Relaxed structures: Pb4SSe3

In Pb4SSe3, every Pb atom was replaced by Ge, Sr or Ba. Each began in the structure of Pb4SSe3, and the atoms and the lattice relaxed within its symmetry.

Pb4SSe3 (R-3m), relaxed in PBEsol:
{"group": "R-3m", "cell": {"a": 4.279, "c": 41.919}, "sites": [["Pb", "6c", 0, 0, 0.1274], ["Pb", "6c", 0, 0, 0.3758], ["S", "3b", 0, 0, 0.5], ["Se", "3a", 0, 0, 0], ["Se", "6c", 0, 0, 0.2485]]}

Pb4SSe3 (R-3m), relaxed in HSE06:
{"group": "R-3m", "cell": {"a": 4.328, "c": 42.429}, "sites": [["Pb", "6c", 0, 0, 0.1273], ["Pb", "6c", 0, 0, 0.3757], ["S", "3b", 0, 0, 0.5], ["Se", "3a", 0, 0, 0], ["Se", "6c", 0, 0, 0.2486]]}

Pb4SSe3 (R-3m), relaxed in r2SCAN50+SOC:
{"group": "R-3m", "cell": {"a": 4.299, "c": 42.142}, "sites": [["Pb", "6c", 0, 0, 0.1272], ["Pb", "6c", 0, 0, 0.3757], ["S", "3b", 0, 0, 0.5], ["Se", "3a", 0, 0, 0], ["Se", "6c", 0, 0, 0.2486]]}

Ge4SSe3 (R-3m), unstable to distortion according to a learned potential, relaxed in r2SCAN:
{"group": "R-3m", "cell": {"a": 3.936, "c": 38.521}, "sites": [["Ge", "6c", 0, 0, 0.1275], ["Ge", "6c", 0, 0, 0.3758], ["S", "3b", 0, 0, 0.5], ["Se", "3a", 0, 0, 0], ["Se", "6c", 0, 0, 0.2483]]}

Ge4SSe3 (R-3m), unstable to distortion according to a learned potential, relaxed in HSE06:
{"group": "R-3m", "cell": {"a": 3.943, "c": 38.612}, "sites": [["Ge", "6c", 0, 0, 0.1275], ["Ge", "6c", 0, 0, 0.3759], ["S", "3b", 0, 0, 0.5], ["Se", "3a", 0, 0, 0], ["Se", "6c", 0, 0, 0.2484]]}

Ge4SSe3 (R-3m), unstable to distortion according to a learned potential, relaxed in r2SCAN50+SOC:
{"group": "R-3m", "cell": {"a": 3.931, "c": 38.504}, "sites": [["Ge", "6c", 0, 0, 0.1274], ["Ge", "6c", 0, 0, 0.3758], ["S", "3b", 0, 0, 0.5], ["Se", "3a", 0, 0, 0], ["Se", "6c", 0, 0, 0.2485]]}

Sr4SSe3 (R-3m), relaxed in PBEsol:
{"group": "R-3m", "cell": {"a": 4.34, "c": 42.556}, "sites": [["S", "3b", 0, 0, 0.5], ["Se", "3a", 0, 0, 0], ["Se", "6c", 0, 0, 0.2486], ["Sr", "6c", 0, 0, 0.1271], ["Sr", "6c", 0, 0, 0.3757]]}

Sr4SSe3 (R-3m), relaxed in HSE06:
{"group": "R-3m", "cell": {"a": 4.39, "c": 43.067}, "sites": [["S", "3b", 0, 0, 0.5], ["Se", "3a", 0, 0, 0], ["Se", "6c", 0, 0, 0.2486], ["Sr", "6c", 0, 0, 0.1271], ["Sr", "6c", 0, 0, 0.3757]]}

Sr4SSe3 (R-3m), relaxed in r2SCAN50+SOC:
{"group": "R-3m", "cell": {"a": 4.376, "c": 42.936}, "sites": [["S", "3b", 0, 0, 0.5], ["Se", "3a", 0, 0, 0], ["Se", "6c", 0, 0, 0.2486], ["Sr", "6c", 0, 0, 0.127], ["Sr", "6c", 0, 0, 0.3757]]}

Ba4SSe3 (R-3m), relaxed in r2SCAN50+SOC:
{"group": "R-3m", "cell": {"a": 4.641, "c": 45.52}, "sites": [["Ba", "6c", 0, 0, 0.127], ["Ba", "6c", 0, 0, 0.3757], ["S", "3b", 0, 0, 0.5], ["Se", "3a", 0, 0, 0], ["Se", "6c", 0, 0, 0.2487]]}

Ba4SSe3 (R-3m), held on the lattice of Pb4SSe3, relaxed in PBEsol:
{"group": "R-3m", "cell": {"a": 4.279, "c": 41.919}, "sites": [["Ba", "6c", 0, 0, 0.1274], ["Ba", "6c", 0, 0, 0.3758], ["S", "3b", 0, 0, 0.5], ["Se", "3a", 0, 0, 0], ["Se", "6c", 0, 0, 0.2485]]}

Ba4SSe3 (R-3m), held on the lattice of Pb4SSe3, relaxed in r2SCAN:
{"group": "R-3m", "cell": {"a": 4.332, "c": 42.438}, "sites": [["Ba", "6c", 0, 0, 0.1273], ["Ba", "6c", 0, 0, 0.3758], ["S", "3b", 0, 0, 0.5], ["Se", "3a", 0, 0, 0], ["Se", "6c", 0, 0, 0.2485]]}

Ba4SSe3 (R-3m), held on the lattice of Pb4SSe3, relaxed in HSE06:
{"group": "R-3m", "cell": {"a": 4.328, "c": 42.428}, "sites": [["Ba", "6c", 0, 0, 0.1273], ["Ba", "6c", 0, 0, 0.3758], ["S", "3b", 0, 0, 0.5], ["Se", "3a", 0, 0, 0], ["Se", "6c", 0, 0, 0.2485]]}

Ba4SSe3 (R-3m), held on the lattice of Pb4SSe3, relaxed in r2SCAN50+SOC:
{"group": "R-3m", "cell": {"a": 4.298, "c": 42.151}, "sites": [["Ba", "6c", 0, 0, 0.1273], ["Ba", "6c", 0, 0, 0.3758], ["S", "3b", 0, 0, 0.5], ["Se", "3a", 0, 0, 0], ["Se", "6c", 0, 0, 0.2485]]}
